Relaxed crystal structures

Ag2HgGeSe2S2 (C2), relaxed in HSE06:
{"group": "C2", "cell": {"a": 13.276, "b": 5.755, "c": 5.769, "beta": 115.16}, "sites": [["Ag", "4c", 0.2497, 0, 0.2837], ["Hg", "2a", 0, 0.48, 0], ["Ge", "2b", 0, 0.977, 0.5], ["Se", "4c", 0.1229, 0.2127, 0.8426], ["S", "4c", 0.1102, 0.763, 0.38]]}

Ag2HgGeTe3S (Cm), relaxed in HSE06:
{"group": "Cm", "cell": {"a": 9.01, "b": 8.786, "c": 7.508, "beta": 125.53}, "sites": [["Ag", "4b", 0, 0.2214, 0], ["Hg", "2a", 0.4128, 0, 0.4884], ["Ge", "2a", 0.9723, 0, 0.543], ["Te", "2a", 0.3312, 0, 0.7953], ["Te", "4b", 0.3739, 0.271, 0.2726], ["S", "2a", 0.8618, 0, 0.7381]]}

Ag2CdGeTe3S (Cm), relaxed in HSE06:
{"group": "Cm", "cell": {"a": 8.635, "b": 8.833, "c": 7.54, "beta": 123.94}, "sites": [["Ag", "4b", 0, 0.224, 0], ["Cd", "2a", 0.5153, 0, 0.5348], ["Ge", "2a", 0.9916, 0, 0.5324], ["Te", "2a", 0.3562, 0, 0.786], ["Te", "4b", 0.3843, 0.2669, 0.2805], ["S", "2a", 0.8828, 0, 0.7447]]}

Ag2MgGeSe4 (I-4), relaxed in HSE06:
{"group": "I-4", "cell": {"a": 6.044, "c": 11.413}, "sites": [["Ag", "2a", 0, 0, 0], ["Ag", "2c", 0, 0.5, 0.25], ["Mg", "2b", 0, 0, 0.5], ["Ge", "2d", 0, 0.5, 0.75], ["Se", "8g", 0.2221, 0.2678, 0.6306]]}

ZnGeAs2 (I-42d), relaxed in HSE06:
{"group": "I-42d", "cell": {"a": 5.7, "c": 11.21}, "sites": [["Zn", "4a", 0, 0, 0], ["Ge", "4b", 0, 0, 0.5], ["As", "8d", 0.254, 0.25, 0.125]]}

Ag2HgGeSe2S2 (Pmn21), relaxed in HSE06:
{"group": "Pmn2_1", "cell": {"a": 7.947, "b": 7.285, "c": 6.9}, "sites": [["Ag", "4b", 0.2565, 0.3458, 0.005], ["Hg", "2a", 0, 0.8629, -0.0278], ["Ge", "2a", 0, 0.1745, 0.4708], ["S", "4b", 0.2296, 0.3265, 0.3704], ["Se", "2a", 0, 0.8689, 0.3589], ["Se", "2a", 0, 0.1889, 0.8139]]}

Ag2HgGeSe2S2 (Pmn21), relaxed in HSE06:
{"group": "Pmn2_1", "cell": {"a": 8.153, "b": 7.273, "c": 6.767}, "sites": [["Ag", "4b", 0.2549, 0.3097, 0.99], ["Hg", "2a", 0, 0.8583, -0.0126], ["Ge", "2a", 0, 0.1655, 0.4923], ["Se", "4b", 0.2328, 0.332, 0.3798], ["S", "2a", 0, 0.8806, 0.3728], ["S", "2a", 0, 0.175, 0.8226]]}
